Relaxed crystal structures

K3Tm(PO4)2 (P21/m), relaxed in r2SCAN:
{"group": "P2_1/m", "cell": {"a": 7.351, "b": 5.59, "c": 9.273, "beta": 90.88}, "sites": [["K", "2e", 0.0031, 0.25, 0.1913], ["K", "2e", 0.2966, 0.25, 0.9201], ["K", "2e", 0.8648, 0.25, 0.5866], ["Tm", "2e", 0.5073, 0.25, 0.2878], ["P", "2e", 0.3172, 0.25, 0.5727], ["P", "2e", 0.7263, 0.25, 0.9079], ["O", "2e", 0.2138, 0.25, 0.4265], ["O", "2e", 0.5193, 0.25, 0.5349], ["O", "2e", 0.6675, 0.25, 0.0672], ["O", "2e", 0.933, 0.25, 0.8963], ["O", "4f", 0.2685, 0.0252, 0.6616], ["O", "4f", 0.3518, 0.525, 0.1683]]}

P4O10 (R3), relaxed in r2SCAN:
{"group": "R3", "cell": {"a": 10.778, "c": 6.66}, "sites": [["P", "3a", 0, 0, 0.2538], ["P", "9b", 0.1734, 0.1006, 0.9076], ["O", "3a", 0, 0, 0.4692], ["O", "9b", 0.154, 0.089, 0.148], ["O", "9b", 0.8457, 0.9106, 0.8455], ["O", "9b", 0.3174, 0.1833, 0.8338]]}

P4O10 (C2), relaxed in r2SCAN:
{"group": "C2", "cell": {"a": 8.264, "b": 4.444, "c": 5.645, "beta": 122.97}, "sites": [["P", "4c", 0.2109, 0, 0.1313], ["O", "2a", 0, 0.1313, 0], ["O", "4c", 0.3201, 0.2863, 0.1188], ["O", "4c", 0.3018, 0.8561, 0.4026]]}

P4O10 (I-4), relaxed in r2SCAN:
{"group": "I-4", "cell": {"a": 10.334, "c": 7.048}, "sites": [["P", "8g", 0.3829, 0.8161, 0.9901], ["P", "8g", 0.2106, 0.9152, 0.279], ["O", "8g", 0.5247, 0.8167, 0.0779], ["O", "8g", 0.2929, 0.8077, 0.1749], ["O", "8g", 0.3748, 0.6714, 0.9158], ["O", "8g", 0.352, 0.9206, 0.8631], ["O", "8g", 0.1416, 0.0109, 0.1708]]}

P4O10 (C2/c), relaxed in r2SCAN:
{"group": "C2/c", "cell": {"a": 8.256, "b": 4.426, "c": 11.456, "beta": 122.92}, "sites": [["P", "8f", 0.2106, 0.1408, 0.3148], ["O", "4e", 0, 0.2755, 0.25], ["O", "8f", 0.3211, 0.4266, 0.3088], ["O", "8f", 0.2997, -0.0044, 0.4482]]}

P4O10 (Pnma), relaxed in r2SCAN:
{"group": "Pnma", "cell": {"a": 9.264, "b": 4.897, "c": 7.215}, "sites": [["P", "4c", 0.0991, 0.25, 0.1514], ["P", "4c", 0.2562, 0.25, 0.7888], ["O", "4c", 0.1375, 0.25, 0.6595], ["O", "4c", 0.2238, 0.25, 0.0038], ["O", "4c", 0.45, 0.25, 0.4113], ["O", "8d", 0.1376, 0.0016, 0.2801]]}
